Relaxed crystal structures

Sr3SiO5 (P4/ncc), no spin, relaxed in r2SCAN:
{"group": "P4/ncc", "origin": 1, "cell": {"a": 6.956, "c": 10.787}, "sites": [["Sr", "8f", 0.1886, 0.1886, 0.25], ["Sr", "4c", 0, 0.5, -0.0088], ["Si", "4b", 0, 0, 0], ["O", "16g", 0.159, -0.0978, 0.0921], ["O", "4c", 0, 0.5, 0.2202]]}
